Relaxed structures: Fm-3m RaF2(111) on R-3m SnSb2Te4(0001)

1 cell of RaF2(111) on 1 of SnSb2Te4(0001), with [01-1] along [1-210]; the film is strained by −3.6% and −3.6% in the plane and +3.0% along its normal. The learned potential PET-MAD placed the film on the substrate, for up to three pairs of terminations. DFT then relaxed up to 6 Å on each side of the interface, with the rest of the substrate held and the rest of the film rigid, and the same atoms of each slab alone.

The interface (10 F, 5 Ra, 4 Sb, 2 Sn and 8 Te atoms), relaxed in r2SCAN+rVV10:
29
Lattice="4.3329 0 0 -2.1665 3.7524 0 0 0 60.48" pbc="T T F"
Te 2.168 1.255 7.855
Sb 0.004 0.007 9.52
Te -0.002 2.504 11.503
Sn 2.167 1.251 13.376
Te 0 0 15.257
Sb 0 2.502 17.232
Te 2.167 1.251 18.89
Te 0 0 21.966
Sb 0 2.502 23.624
Te 2.167 1.251 25.599
Sn 0 0 27.48
Te 0.02 2.49 29.369
Sb 2.136 1.267 31.341
Te -2.144 3.738 32.994
F 2.169 1.241 35.497
Ra 0.003 2.492 36.421
F 2.17 3.742 37.454
F 0.005 2.489 39.175
Ra 2.172 3.74 40.211
F 2.173 1.238 41.23
F 2.172 3.739 42.992
Ra 2.172 1.238 44.001
F 0.006 2.489 45.011
F 2.172 1.237 46.773
Ra 0.006 2.488 47.782
F 2.171 3.742 48.878
F 0.006 2.479 50.584
Ra 2.172 3.725 51.667
F 2.174 1.227 52.583

The strained slab of Fm-3m RaF2(111) alone (10 F and 5 Ra atoms), relaxed in r2SCAN+rVV10:
15
Lattice="4.3329 0 0 -2.1665 3.7524 0 0 0 30.24" pbc="T T F"
F 2.179 1.228 6.639
Ra 0.013 2.478 7.575
F -2.153 3.729 8.603
F 0.015 2.478 10.322
Ra -2.151 3.729 11.361
F 2.182 1.228 12.378
F -2.151 3.729 14.14
Ra 2.182 1.227 15.149
F 0.016 2.478 16.159
F 2.181 1.227 17.921
Ra 0.015 2.478 18.93
F -2.152 3.732 20.026
F 0.016 2.469 21.732
Ra 2.182 3.715 22.815
F 2.184 1.217 23.731
